Relaxed surfaces of Zn3WO6 (Pa-3)

Miller indices refer to the conventional cell with roughly a = 9.9 Å. A slab's termination, or an adsorbate's site, needn't be the most stable one. Unless it was free, the lattice is the bulk crystal's, which may come from another functional.

A (110) slab (96 O, 16 W and 48 Zn atoms), relaxed in r2SCAN:
160
Lattice="9.8827 0 0 0 13.9763 0 0 0 30.5903" pbc="T T F"
O 4.299 1.458 6.987
O 2.786 3.593 7.744
O 3.166 11.002 8.259
W 3.568 2.065 8.407
O 0.735 6.458 8.431
Zn 1.774 4.92 8.515
O 1.915 1.422 9.096
Zn 8.897 6.398 9.232
O 7.552 12.618 9.183
Zn 5.73 13.398 9.209
O 4.541 8.808 9.333
O 4.13 0.315 9.385
Zn 1.32 7.916 9.502
O 7.071 1.021 9.572
O 4.692 2.928 9.632
O 7.077 6.301 9.673
Zn 6.089 7.865 9.792
W 3.771 10.422 9.751
O 0.226 13.112 9.901
O 5.283 11.476 9.992
Zn 2.419 13.672 10.067
O 9.276 8.186 10.223
Zn 7.248 10.988 10.16
O 1.991 9.497 10.264
W 8.527 13.949 10.254
O 2.099 4.233 10.362
Zn 6.304 2.403 10.63
O 9.277 1.611 10.729
Zn 1.242 2.347 10.677
Zn 0.859 11.301 10.791
O 2.708 11.903 10.85
O 9.484 5.232 10.905
O 6.881 9.222 10.959
Zn 3.984 4.167 11.053
O 1.918 6.817 11.183
O 8.982 10.676 11.221
Zn 7.379 5.461 11.43
O 5.856 4.183 11.622
O 7.941 13.304 11.818
O 1.865 0.699 11.898
W 1.144 5.31 11.864
W 8.715 8.721 11.868
O 4.025 9.899 11.908
Zn 2.516 8.617 12.075
O 7.04 2.037 12.508
O 0.88 3.379 12.462
O 7.947 7.181 12.464
Zn 8.954 2.684 12.571
O 2.989 4.832 12.687
O 0.424 8.799 12.749
Zn 5.806 9.735 12.657
Zn 3.571 11.625 12.724
O 0.606 12.365 12.888
Zn 8.638 11.593 13.019
O 7.921 4.385 13.138
O 7.779 9.772 13.323
W 1.184 0.017 13.431
Zn 7.433 0.369 13.49
O 4.564 2.58 13.455
O 0.575 5.917 13.488
O 9.503 0.952 13.601
W 6.128 3.524 13.612
Zn 2.466 3.199 13.748
O 5.55 11.6 13.665
O 2.862 7.732 13.786
O 3.027 13.113 13.819
O 5.526 5.134 14.198
Zn 3.65 5.912 14.155
Zn 8.502 5.908 14.193
Zn 4.066 0.802 14.389
O 5.357 8.701 14.373
O 2.162 1.463 14.54
Zn 0.887 7.787 14.469
O 7.959 12.627 14.505
O 3.051 10.34 14.609
O 5.851 0.143 14.679
O 6.848 2.822 15.122
Zn 7.364 8.892 15.057
O 8.928 7.619 15.176
W 3.768 8.827 15.282
W 6.115 12.138 15.308
O 0.955 13.345 15.414
O 3.035 4.166 15.468
Zn 2.519 12.072 15.533
O 4.031 6.845 15.911
O 6.832 10.624 15.982
O 7.721 5.525 16.05
O 1.924 8.337 16.085
Zn 8.995 13.178 16.121
Zn 5.817 6.186 16.201
O 4.525 12.263 16.217
Zn 1.381 1.08 16.397
Zn 6.233 1.076 16.436
O 4.357 1.854 16.392
Zn 7.416 3.789 16.842
O 6.856 7.851 16.771
O 7.02 13.232 16.804
O 4.333 9.364 16.925
W 3.755 3.464 16.979
O 0.38 6.036 16.989
O 9.308 1.071 17.102
O 5.319 4.408 17.135
Zn 2.449 6.619 17.1
W 8.699 6.971 17.16
O 2.104 11.193 17.267
O 1.962 2.603 17.453
Zn 1.245 9.372 17.571
O 9.277 8.599 17.703
O 9.459 12.166 17.841
O 6.894 2.156 17.903
Zn 6.312 9.34 17.866
Zn 4.077 11.23 17.933
Zn 0.928 4.305 18.02
O 9.003 3.609 18.128
O 2.842 4.952 18.082
O 1.936 13.784 18.126
Zn 7.367 12.348 18.516
W 8.739 1.679 18.726
O 8.018 6.29 18.692
O 5.858 11.066 18.682
W 1.168 12.244 18.722
O 1.942 7.66 18.772
O 4.027 2.805 18.969
Zn 2.504 1.528 19.16
O 7.964 0.172 19.408
O 0.901 10.288 19.37
Zn 5.899 2.822 19.537
O 3.002 11.743 19.631
O 0.399 1.756 19.685
O 7.175 9.061 19.741
Zn 9.024 9.664 19.8
Zn 8.641 4.641 19.914
O 0.606 5.377 19.861
Zn 3.579 4.585 19.961
O 7.784 2.755 20.229
W 1.356 7.016 20.336
O 7.892 11.467 20.326
Zn 2.634 9.977 20.431
O 0.607 12.779 20.368
Zn 7.464 7.292 20.524
O 4.599 9.489 20.599
O 9.657 7.852 20.689
W 6.112 10.542 20.839
Zn 3.794 13.099 20.798
O 2.805 0.687 20.917
O 5.19 4.06 20.959
O 2.812 5.967 21.019
Zn 8.563 13.049 21.089
O 5.753 6.673 21.205
O 5.342 12.156 21.257
Zn 0.986 0.59 21.359
Zn 4.152 7.567 21.381
O 2.331 8.346 21.407
O 7.967 5.566 21.494
Zn 8.108 2.068 22.075
O 9.148 0.53 22.16
W 6.314 4.924 22.184
O 6.716 9.963 22.332
O 7.097 3.395 22.846
O 5.584 5.531 23.603

A (210) slab (144 O, 24 W and 72 Zn atoms), relaxed in r2SCAN:
240
Lattice="9.8827 0 0 0 22.0984 0 0 0 27.863" pbc="T T F"
O 2.888 2.804 7.565
O 2.054 13.853 7.565
O 4.298 0.413 7.694
O 0.643 11.462 7.694
O 5.522 7.454 8.147
O 9.024 8.524 8.123
Zn 3.685 10.269 8.147
O 9.302 18.503 8.147
O 5.8 19.574 8.123
Zn 1.257 21.319 8.147
O 3.001 8.521 8.175
O 1.94 19.57 8.175
Zn 9.192 10.315 8.306
Zn 5.632 21.364 8.306
O 5.563 10.359 8.407
O 9.261 21.409 8.407
O 8.876 6.011 8.499
O 5.948 17.06 8.499
Zn 0.463 7.311 8.578
Zn 4.478 18.361 8.578
W 3.68 1.791 8.701
O 7.603 3.815 8.737
O 3.986 5.315 8.749
Zn 7.453 7.48 8.705
W 1.261 12.841 8.701
O 7.221 14.864 8.737
O 0.955 16.364 8.749
Zn 7.371 18.529 8.705
W 3.979 7.158 8.969
W 0.962 18.207 8.969
O 1.974 0.651 9.129
O 5.258 2.657 9.115
Zn 5.784 4.551 9.078
O 2.967 11.7 9.129
O 9.566 13.706 9.115
Zn 9.04 15.6 9.078
Zn 7.291 2.044 9.213
Zn 7.533 13.094 9.213
O 6.879 0.177 9.438
O 7.945 11.226 9.438
O 1.936 6.592 9.495
O 3.005 17.641 9.495
O 0.372 4.006 9.688
O 4.569 15.055 9.688
Zn 2.303 4.64 9.811
Zn 2.638 15.689 9.811
W 8.684 4.888 9.981
W 6.141 15.938 9.981
O 9.003 1.391 10.144
Zn 0.909 2.122 10.139
O 6.8 5.918 10.061
W 6.12 10.428 10.123
O 5.821 12.441 10.144
Zn 4.032 13.171 10.139
O 8.024 16.967 10.061
W 8.704 21.477 10.123
O 2.817 2.814 10.279
O 6.926 8.807 10.276
O 2.124 13.863 10.279
O 7.898 19.857 10.276
O 4.153 0.587 10.552
O 0.788 11.636 10.552
O 4.366 7.411 10.686
Zn 2.378 10.525 10.688
O 0.575 18.46 10.686
Zn 2.564 21.574 10.688
O 4.507 10.203 10.979
O 0.434 21.252 10.979
O 9.292 6.247 11.159
O 5.532 17.296 11.159
Zn 5.885 0.125 11.281
Zn 8.939 11.174 11.281
O 7.964 3.773 11.37
Zn 1.34 6.957 11.393
O 6.86 14.823 11.37
Zn 3.601 18.007 11.393
Zn 6.416 7.091 11.493
Zn 8.408 18.141 11.493
O 2.078 8.857 11.582
O 2.863 19.906 11.582
Zn 3.731 2.007 11.893
O 1.926 5.031 11.946
O 7.018 10.999 11.889
Zn 1.21 13.056 11.893
O 3.015 16.08 11.946
O 7.806 22.048 11.889
Zn 8.598 1.864 12.068
Zn 6.226 12.914 12.068
O 0.669 2.499 12.234
O 4.272 13.549 12.234
Zn 4.077 8.734 12.334
Zn 0.864 19.783 12.334
O 9.466 9.653 12.522
O 5.358 20.702 12.522
O 5.586 1.604 12.74
O 9.238 12.654 12.74
O 5.901 8.35 12.935
O 8.923 19.399 12.935
O 3.003 0.009 13.141
O 7.118 6.092 13.149
O 1.938 11.058 13.141
O 7.706 17.141 13.149
W 1.25 3.928 13.221
Zn 7.445 4.189 13.235
Zn 9.017 6.68 13.245
W 3.692 14.977 13.221
Zn 7.379 15.239 13.235
Zn 5.807 17.729 13.245
Zn 7.403 9.665 13.278
Zn 7.422 20.714 13.278
O 3.066 2.953 13.416
O 0.937 7.401 13.358
W 1.173 9.412 13.381
O 1.875 14.003 13.416
O 4.004 18.45 13.358
W 3.768 20.461 13.381
O 9.573 4.735 13.66
O 5.251 15.785 13.66
O 7.974 2.317 13.853
O 6.85 13.366 13.853
O 3.033 8.732 14.01
O 1.908 19.781 14.01
O 4.632 6.314 14.203
O 0.31 17.363 14.203
O 8.008 8.096 14.447
O 6.817 19.145 14.447
W 6.115 1.637 14.482
O 5.878 3.649 14.505
W 8.709 12.686 14.482
O 8.946 14.698 14.505
Zn 2.461 1.385 14.585
Zn 4.076 4.37 14.618
Zn 2.503 6.86 14.628
W 6.191 7.121 14.642
Zn 2.48 12.434 14.585
Zn 0.865 15.419 14.618
Zn 2.438 17.909 14.628
W 8.633 18.17 14.642
O 2.177 4.957 14.714
O 7.944 11.04 14.722
O 2.764 16.006 14.714
O 6.88 22.09 14.722
O 0.959 2.699 14.928
O 3.982 13.749 14.928
O 0.645 9.445 15.123
O 4.297 20.494 15.123
O 4.525 1.397 15.341
O 0.417 12.446 15.341
Zn 9.019 2.315 15.529
Zn 5.805 13.364 15.529
O 5.611 8.55 15.629
O 9.214 19.599 15.629
Zn 3.657 9.185 15.795
Zn 1.285 20.234 15.795
O 6.868 6.018 15.917
O 7.956 17.068 15.917
O 2.077 0.05 15.974
Zn 8.673 9.042 15.97
O 2.865 11.099 15.974
Zn 6.152 20.091 15.97
O 7.02 2.192 16.281
O 7.804 13.241 16.281
Zn 1.474 3.958 16.37
Zn 3.467 15.007 16.37
Zn 6.281 4.092 16.47
O 3.023 7.276 16.493
Zn 8.543 15.141 16.47
O 1.919 18.325 16.493
Zn 0.944 10.925 16.582
Zn 3.998 21.974 16.582
O 4.351 4.802 16.704
O 0.59 15.852 16.704
O 9.448 0.847 16.884
O 5.376 11.896 16.884
Zn 7.319 0.524 17.175
O 9.307 3.639 17.177
Zn 7.505 11.573 17.175
O 5.517 14.688 17.177
O 9.095 10.462 17.311
O 5.73 21.511 17.311
O 1.985 2.242 17.587
O 7.759 8.236 17.584
O 2.957 13.291 17.587
O 7.066 19.285 17.584
W 1.179 0.621 17.74
Zn 5.85 8.927 17.724
O 4.062 9.658 17.719
W 3.762 11.671 17.74
Zn 8.974 19.977 17.724
O 0.88 20.707 17.719
O 1.859 5.131 17.803
O 3.082 16.181 17.803
W 3.742 6.161 17.882
W 1.199 17.21 17.882
Zn 7.244 6.41 18.052
Zn 7.58 17.459 18.052
O 5.313 7.043 18.175
O 9.511 18.093 18.175
O 6.878 4.457 18.368
O 1.937 10.872 18.425
O 7.946 15.506 18.368
O 3.004 21.922 18.425
O 0.317 8.392 18.748
Zn 2.35 9.005 18.65
O 6.915 10.399 18.734
O 4.625 19.442 18.748
Zn 2.592 20.054 18.65
O 7.909 21.448 18.734
Zn 0.842 6.498 18.785
Zn 4.099 17.547 18.785
W 8.921 3.892 18.894
W 5.903 14.941 18.894
O 8.928 5.735 19.114
O 2.661 7.235 19.126
O 5.896 16.784 19.114
O 2.28 18.284 19.126
Zn 2.512 3.57 19.158
W 8.621 9.258 19.162
Zn 2.429 14.619 19.158
W 6.203 20.307 19.162
Zn 5.405 3.738 19.285
Zn 9.42 14.787 19.285
O 3.935 5.039 19.364
O 1.007 16.088 19.364
O 0.621 0.69 19.456
O 4.32 11.739 19.456
Zn 4.251 0.735 19.557
Zn 0.69 11.784 19.557
Zn 8.626 0.78 19.716
O 4.083 2.525 19.74
O 7.942 2.529 19.689
O 0.581 3.595 19.716
Zn 6.198 11.829 19.716
O 0.859 13.574 19.74
O 6.882 13.578 19.689
O 4.361 14.644 19.716
O 9.239 10.637 20.169
O 5.585 21.686 20.169
O 7.829 8.246 20.298
O 6.995 19.295 20.298

A (100) slab (96 O, 16 W and 48 Zn atoms), relaxed in r2SCAN:
160
Lattice="9.8827 0 0 0 9.8827 0 0 0 34.4981" pbc="T T F"
O 7.811 1.474 7.888
O 7.013 6.416 7.888
O 9.111 4.701 7.951
O 5.713 9.642 7.951
O 0.64 1.223 8.172
O 4.302 6.164 8.172
Zn 9.315 2.774 8.304
Zn 5.509 7.715 8.304
Zn 5.628 4.891 8.421
Zn 9.197 9.832 8.421
W 6.166 1.282 8.782
W 8.658 6.224 8.782
Zn 2.369 1.107 8.998
O 6.467 3.345 9.009
Zn 2.572 6.049 8.998
O 8.357 8.286 9.009
O 4.373 1.823 9.085
O 0.568 6.765 9.085
O 1.896 4.255 9.466
O 3.046 9.196 9.466
O 6.819 0.685 10.323
O 9.398 3.078 10.347
O 8.005 5.627 10.323
O 5.426 8.019 10.347
Zn 7.411 3.564 10.749
Zn 7.413 8.506 10.749
O 2.062 1.904 10.772
O 2.88 6.845 10.772
W 1.138 3.707 10.992
W 3.803 8.648 10.992
Zn 4.019 2.451 11.059
Zn 0.922 7.392 11.059
O 4.329 0.351 11.743
O 0.612 5.292 11.743
O 5.804 2.785 11.804
O 9.02 7.726 11.804
O 2.988 3.994 11.943
O 1.953 8.935 11.943
Zn 1.34 0.86 12.335
Zn 3.602 5.802 12.335
Zn 6.174 0.851 12.42
Zn 8.65 5.792 12.42
O 7.925 3.997 12.654
O 6.899 8.938 12.654
O 0.853 2.802 12.828
O 4.088 7.743 12.828
O 9.295 0.359 12.863
O 5.529 5.3 12.863
Zn 8.946 2.418 13.456
Zn 5.878 7.359 13.456
W 6.092 3.734 13.6
W 8.732 8.675 13.6
Zn 2.452 3.57 13.847
Zn 2.49 8.511 13.847
O 7.032 1.899 13.898
O 7.792 6.84 13.898
O 4.542 3 14.203
O 0.399 7.941 14.203
O 1.917 0.557 14.39
O 3.024 5.498 14.39
O 6.855 4.31 15.155
O 7.969 9.252 15.155
O 9.488 1.869 15.368
O 5.336 6.811 15.368
Zn 7.404 1.28 15.7
O 2.103 2.963 15.665
Zn 7.421 6.222 15.7
O 2.838 7.904 15.665
W 1.169 1.139 15.947
W 3.773 6.081 15.947
Zn 4.025 2.441 16.109
Zn 0.916 7.382 16.109
O 5.836 2.083 16.732
O 4.345 4.521 16.698
O 8.988 7.024 16.732
O 0.597 9.462 16.698
O 2.997 0.865 16.888
O 1.944 5.806 16.888
Zn 1.322 3.999 17.242
Zn 3.62 8.94 17.242
Zn 6.263 3.999 17.256
Zn 8.561 8.94 17.256
O 7.939 0.865 17.61
O 6.885 5.806 17.61
O 0.895 2.083 17.766
O 9.286 4.521 17.8
O 4.046 7.024 17.766
O 5.538 9.462 17.8
Zn 8.966 2.441 18.389
Zn 5.858 7.382 18.389
W 6.11 1.139 18.551
W 8.714 6.081 18.551
Zn 2.462 1.28 18.799
O 7.045 2.963 18.833
Zn 2.479 6.222 18.799
O 7.779 7.904 18.833
O 4.547 1.869 19.13
O 0.395 6.811 19.13
O 1.914 4.31 19.343
O 3.027 9.252 19.343
O 6.859 0.557 20.109
O 7.965 5.498 20.109
O 9.484 3 20.295
O 5.34 7.941 20.295
O 2.091 1.899 20.6
O 2.85 6.84 20.6
Zn 7.393 3.57 20.651
Zn 7.431 8.511 20.651
W 1.151 3.734 20.898
W 3.79 8.675 20.898
Zn 4.005 2.418 21.042
Zn 0.937 7.359 21.042
O 4.353 0.359 21.635
O 0.588 5.3 21.635
O 5.794 2.802 21.67
O 9.03 7.743 21.67
O 2.984 3.997 21.844
O 1.958 8.938 21.844
Zn 1.233 0.851 22.078
Zn 3.709 5.792 22.078
Zn 6.281 0.86 22.163
Zn 8.543 5.802 22.163
O 7.929 3.994 22.556
O 6.895 8.935 22.556
O 0.863 2.785 22.694
O 4.079 7.726 22.694
O 9.271 0.351 22.755
O 5.553 5.292 22.755
Zn 8.96 2.451 23.439
Zn 5.864 7.392 23.439
W 6.08 3.707 23.506
W 8.744 8.648 23.506
O 7.003 1.904 23.726
Zn 2.47 3.564 23.749
O 7.821 6.845 23.726
Zn 2.472 8.506 23.749
O 1.878 0.685 24.175
O 4.457 3.078 24.151
O 3.064 5.627 24.175
O 0.485 8.019 24.151
O 6.837 4.255 25.032
O 7.987 9.196 25.032
O 9.315 1.823 25.413
O 5.509 6.765 25.413
Zn 7.311 1.107 25.5
O 1.525 3.345 25.489
Zn 7.513 6.049 25.5
O 3.416 8.286 25.489
W 1.224 1.282 25.716
W 3.717 6.224 25.716
Zn 0.686 4.891 26.077
Zn 4.255 9.832 26.077
Zn 4.374 2.774 26.194
Zn 0.568 7.715 26.194
O 5.581 1.223 26.326
O 9.243 6.164 26.326
O 4.169 4.701 26.547
O 0.772 9.642 26.547
O 2.87 1.474 26.61
O 2.071 6.416 26.61

A (111) slab (96 O, 16 W and 48 Zn atoms), relaxed in r2SCAN:
160
Lattice="13.9763 0 0 6.9881 12.1038 0 0 0 26.1705" pbc="T T F"
O 15.896 5.228 6.794
O 10.556 7.827 6.794
O 15.477 11.152 6.794
O 13.591 6.267 8.081
O 15.729 8.637 8.081
O 12.608 9.304 8.081
W 15.008 5.213 8.249
W 10.987 8.604 8.249
W 15.934 10.391 8.249
O 6.12 2.707 8.287
O 8.572 3.946 8.287
O 6.273 5.451 8.287
Zn 4.549 1.761 8.612
Zn 10.177 3.058 8.612
O 14.47 3.543 8.646
Zn 6.239 7.284 8.612
O 9.809 9.905 8.646
O 17.65 10.76 8.646
O 11.687 4.03 8.87
O 18.619 8.106 8.87
O 11.623 12.072 8.87
Zn 11.751 0.27 9.109
Zn 1.347 1.792 9.109
W 6.988 4.035 9.101
Zn 7.867 10.041 9.109
O 10.154 1.289 9.205
O 3.028 2.665 9.205
O 7.782 8.149 9.205
Zn 12.081 5.799 9.277
Zn 16.89 7.563 9.277
Zn 12.958 10.845 9.277
O 13.336 1.335 9.629
O 20.128 10.882 9.629
O 8.464 11.991 9.629
O 16.137 5.791 9.655
O 10.923 7.338 9.655
O 14.869 11.079 9.655
Zn 12.856 3.168 10.079
Zn 18.781 9.549 10.079
Zn 10.292 11.49 10.079
Zn 8.659 1.059 10.327
Zn 3.576 4.075 10.327
Zn 8.729 6.97 10.327
O 7.682 2.696 10.612
O 5.482 4.103 10.612
O 7.801 5.305 10.612
O 13.375 5.341 10.84
O 16.64 8.913 10.84
O 11.914 9.954 10.84
W 0 0 11.068
O 5.896 0.325 11.51
O 10.747 4.944 11.51
O 4.321 6.835 11.51
Zn 15.166 5.596 11.639
Zn 11.239 8.275 11.639
Zn 15.523 10.336 11.639
Zn 5.995 2.377 11.682
Zn 8.92 4.003 11.682
Zn 6.049 5.724 11.682
O 12.337 0.172 11.849
O 0.969 1.333 11.849
O 7.659 10.598 11.849
O 8.821 0.171 12.056
O 12.708 3.145 12.069
O 2.726 4.379 12.056
O 9.418 7.554 12.056
O 18.875 9.433 12.069
O 10.346 11.63 12.069
W 12.242 5.144 12.46
W 17.377 8.03 12.46
W 12.31 11.034 12.46
O 12.277 6.965 12.711
O 15.782 7.15 12.711
O 13.87 10.093 12.711
O 4.356 2.384 12.816
O 9.734 2.58 12.816
O 6.875 7.14 12.816
Zn 2.734 1.177 12.89
Zn 11.59 1.779 12.89
Zn 6.64 9.148 12.89
Zn 14.324 2.956 13.281
Zn 9.374 10.324 13.281
Zn 18.23 10.927 13.281
O 14.09 4.964 13.355
O 11.23 9.523 13.355
O 16.609 9.72 13.355
O 7.095 2.011 13.46
O 5.183 4.954 13.46
O 8.687 5.139 13.46
W 8.655 1.07 13.711
W 3.587 4.074 13.711
W 8.722 6.96 13.711
O 10.619 0.474 14.101
O 2.089 2.671 14.101
O 11.546 4.55 14.115
O 18.239 7.724 14.115
O 8.256 8.959 14.101
O 12.144 11.933 14.115
O 13.306 1.506 14.321
O 19.996 10.77 14.321
O 8.627 11.932 14.321
Zn 5.441 1.767 14.531
Zn 9.725 3.828 14.531
Zn 14.915 6.38 14.488
Zn 5.798 6.508 14.531
Zn 12.044 8.1 14.488
Zn 14.969 9.727 14.488
O 16.643 5.269 14.66
O 10.217 7.16 14.66
O 15.068 11.779 14.66
W 0 0 15.103
O 9.05 2.15 15.33
O 4.325 3.191 15.33
O 7.589 6.763 15.33
O 13.164 6.799 15.559
O 15.482 8 15.559
O 13.283 9.408 15.559
Zn 12.235 5.134 15.844
Zn 17.389 8.029 15.844
Zn 12.305 11.045 15.844
Zn 10.673 0.614 16.092
Zn 2.183 2.554 16.092
Zn 8.109 8.936 16.092
O 12.5 0.113 16.541
O 6.095 1.025 16.515
O 0.836 1.222 16.541
O 10.041 4.766 16.515
O 4.828 6.313 16.515
O 7.628 10.769 16.541
Zn 8.007 1.258 16.893
Zn 4.075 4.541 16.893
Zn 8.883 6.305 16.893
O 13.182 3.955 16.966
O 17.937 9.439 16.966
O 10.81 10.814 16.966
Zn 13.098 2.063 17.062
W 13.976 8.069 17.07
Zn 19.617 10.312 17.062
Zn 9.214 11.833 17.062
O 9.341 0.032 17.301
O 2.345 3.998 17.301
O 9.278 8.074 17.301
O 3.315 1.344 17.525
O 11.155 2.199 17.525
O 6.495 8.561 17.525
Zn 14.725 4.82 17.559
Zn 10.788 9.045 17.559
Zn 16.416 10.342 17.559
W 5.03 1.713 17.922
W 9.977 3.5 17.922
O 14.692 6.653 17.884
W 5.957 6.891 17.922
O 12.392 8.158 17.884
O 14.845 9.397 17.884
O 8.356 2.8 18.089
O 5.235 3.467 18.089
O 7.373 5.836 18.089
O 5.487 0.951 19.376
O 10.409 4.277 19.376
O 5.068 6.876 19.376
